Relaxed crystal structures

TiSnO3 (R-3), relaxed in HSE06:
{"group": "R-3", "cell": {"a": 5.066, "c": 23.087}, "sites": [["Sn", "6c", 0, 0, 0.0948], ["Ti", "6c", 0, 0, 0.3314], ["O", "18f", 0.3562, -0.0002, 0.0459]]}

HgTiO3 (R-3c), relaxed in HSE06:
{"group": "R-3c", "cell": {"a": 5.36, "c": 13.626}, "sites": [["Hg", "6a", 0, 0, 0.25], ["Ti", "6b", 0, 0, 0], ["O", "18e", 0.4162, 0, 0.25]]}

Cu2TiO3 (C2/m), relaxed in HSE06:
{"group": "C2/m", "cell": {"a": 5.288, "b": 9.124, "c": 6.053, "beta": 107.19}, "sites": [["Cu", "2a", 0, 0, 0], ["Cu", "2d", 0, 0.5, 0.5], ["Cu", "4h", 0, 0.182, 0.5], ["Ti", "4g", 0, 0.3335, 0], ["O", "4i", 0.4481, 0, 0.1858], ["O", "8j", 0.8716, 0.1897, 0.1828]]}

Cu2TiO3 (Cm), relaxed in HSE06:
{"group": "Cm", "cell": {"a": 5.282, "b": 9.187, "c": 6.071, "beta": 106.75}, "sites": [["Cu", "2a", 0.041, 0, 0.121], ["Cu", "2a", 0.4941, 0, 0.4356], ["Cu", "4b", -0.023, 0.1868, 0.4329], ["Ti", "4b", -0.0236, 0.3341, -0.0791], ["O", "2a", 0.4262, 0, 0.1178], ["O", "2a", 0.5266, 0, 0.7457], ["O", "4b", 0.8502, 0.1908, 0.1155], ["O", "4b", 0.1149, 0.1966, 0.7466]]}

In2Ti2O5 (C2/m), relaxed in HSE06:
{"group": "C2/m", "cell": {"a": 11.702, "b": 3.655, "c": 6.887, "beta": 87.87}, "sites": [["In", "4i", 0.3736, 0, 0.0696], ["Ti", "4i", 0.1512, 0, 0.42], ["O", "2c", 0, 0, 0.5], ["O", "4i", 0.1695, 0, 0.1613], ["O", "4i", 0.3157, 0, 0.5154]]}

Cu2Ti2O5 (C2/m), relaxed in HSE06:
{"group": "C2/m", "cell": {"a": 12.193, "b": 2.978, "c": 5.942, "beta": 97.1}, "sites": [["Cu", "4i", 0.6553, 0, 0.4144], ["Ti", "4i", 0.8649, 0, 0.0944], ["O", "2a", 0, 0, 0], ["O", "4i", 0.6931, 0, 0.1213], ["O", "4i", 0.3856, 0, 0.2976]]}

Cu2Ti3O7 (C2/m), relaxed in HSE06:
{"group": "C2/m", "cell": {"a": 14.23, "b": 2.95, "c": 8.596, "beta": 108.8}, "sites": [["Cu", "4i", 0.7242, 0, 0.1258], ["Ti", "2a", 0, 0, 0], ["Ti", "4i", 0.5546, 0, 0.7183], ["O", "2d", 0, 0.5, 0.5], ["O", "4i", 0.5911, 0, 1.0006], ["O", "4i", 0.026, 0, 0.2336], ["O", "4i", 0.1455, 0, 0.7456]]}

Cu2TiO3 (C2/m), relaxed in HSE06:
{"group": "C2/m", "cell": {"a": 17.909, "b": 2.987, "c": 5.999, "beta": 111.35}, "sites": [["Cu", "2a", 0, 0, 0], ["Cu", "2c", 0, 0, 0.5], ["Cu", "4i", 0.6808, 0, 0.3535], ["Ti", "4i", 0.8337, 0, 0.162], ["O", "4i", 0.9361, 0, 0.1781], ["O", "4i", 0.7048, 0, 0.0791], ["O", "4i", 0.3418, 0, 0.3735]]}

Cu4TiO4 (Immm), relaxed in HSE06:
{"group": "Immm", "cell": {"a": 8.905, "b": 3.09, "c": 7.976}, "sites": [["Ti", "2a", 0, 0, 0], ["O", "4e", 0.2105, 0, 0], ["O", "4j", 0.5, 0, 0.3333], ["Cu", "8m", 0.3502, 0, 0.1678]]}

Cd3TiO5 (P3m1), relaxed in HSE06:
{"group": "P3m1", "cell": {"a": 3.374, "c": 11.521}, "sites": [["Ti", "1a", 0, 0, 0], ["O", "1b", "1/3", "2/3", 0.0001], ["O", "1a", 0, 0, 0.16], ["Cd", "1c", "2/3", "1/3", 0.2679], ["O", "1b", "1/3", "2/3", 0.3837], ["Cd", "1a", 0, 0, 0.5005], ["O", "1c", "2/3", "1/3", 0.6166], ["Cd", "1b", "1/3", "2/3", 0.7331], ["O", "1a", 0, 0, 0.8398]]}

Tl4TiO4 (I-4), relaxed in HSE06:
{"group": "I-4", "cell": {"a": 10.182, "c": 4.27}, "sites": [["Ti", "2a", 0, 0, 0], ["O", "8g", 0.1307, -0.0769, 0.2252], ["Tl", "8g", 0.2732, 0.0614, 0.5209]]}

Tl4TiO4 (Cm), relaxed in HSE06:
{"group": "Cm", "cell": {"a": 6.28, "b": 3.407, "c": 17.125, "beta": 88.72}, "sites": [["Ti", "2a", 0.975, 0, 0], ["O", "2a", 0.3262, 0, -0.0005], ["O", "2a", 0.0172, 0, 0.1057], ["Tl", "2a", 0.6832, 0, 0.1892], ["Tl", "2a", 0.3631, 0, 0.4121], ["O", "2a", 0.0215, 0, 0.5007], ["Tl", "2a", 0.6793, 0, 0.5895], ["Tl", "2a", 0.3556, 0, 0.8127], ["O", "2a", 0.0296, 0, 0.8946]]}

Cu2Ti3O7 (P-1), relaxed in HSE06:
{"group": "P-1", "cell": {"a": 6.186, "b": 2.948, "c": 7.896, "alpha": 86.23, "beta": 106.76, "gamma": 79.78}, "sites": [["O", "1a", 0, 0, 0], ["Ti", "1g", 0, 0.5, 0.5], ["Ti", "2i", 0.7451, 0.1464, 0.0722], ["O", "2i", 0.8285, 0.5877, 0.236], ["O", "2i", 0.4116, 0.2664, 0.0957], ["O", "2i", 0.1902, 0.9388, 0.4679], ["Cu", "2i", 0.339, 0.0928, 0.3049]]}

Cu2TiO3 (P21/m), relaxed in HSE06:
{"group": "P2_1/m", "cell": {"a": 8.315, "b": 2.998, "c": 6.62, "beta": 110.39}, "sites": [["Ti", "2e", 0.1632, 0.25, 0.9695], ["O", "2e", 0.2439, 0.25, 0.747], ["O", "2e", 0.7094, 0.25, 0.8709], ["O", "2e", 0.009, 0.25, 0.1611], ["Cu", "2e", 0.4756, 0.25, 0.8055], ["Cu", "2e", 0.1261, 0.25, 0.4564]]}

Cu2TiO3 (C2/m), relaxed in HSE06:
{"group": "C2/m", "cell": {"a": 15.763, "b": 2.991, "c": 6.543, "beta": 101.26}, "sites": [["Cu", "2a", 0, 0, 0], ["Cu", "2d", 0, 0.5, 0.5], ["Cu", "4i", 0.3178, 0, 0.6278], ["Ti", "4i", 0.3317, 0, 0.1477], ["O", "4i", 0.3816, 0, 0.4211], ["O", "4i", 0.2533, 0, 0.837], ["O", "4i", 0.8931, 0, 0.0626]]}

Cu2TiO3 (C2/m), relaxed in HSE06:
{"group": "C2/m", "cell": {"a": 11.72, "b": 2.983, "c": 9.508, "beta": 108.24}, "sites": [["Cu", "2a", 0, 0, 0], ["Cu", "2d", 0, 0.5, 0.5], ["Cu", "4i", 0.5998, 0, 0.2628], ["Ti", "4i", 0.3113, 0, 0.1582], ["O", "4i", 0.4563, 0, 0.2984], ["O", "4i", 0.151, 0, 0.9663], ["O", "4i", 0.7456, 0, 0.2334]]}

Tl2Ti2O7 (C2), relaxed in HSE06:
{"group": "C2", "cell": {"a": 5.183, "b": 8.93, "c": 7.824, "beta": 93.57}, "sites": [["Ti", "2a", 0, 0.3333, 0], ["Ti", "2a", 0, 0.6617, 0], ["Tl", "4c", 0.0339, -0.005, 0.2689], ["O", "4c", 0.6407, 0.0021, 0.1363], ["O", "4c", 0.1997, 0.1883, 0.1316], ["O", "4c", 0.1965, 0.8199, 0.1377], ["O", "2b", 0, 0.0926, 0.5]]}
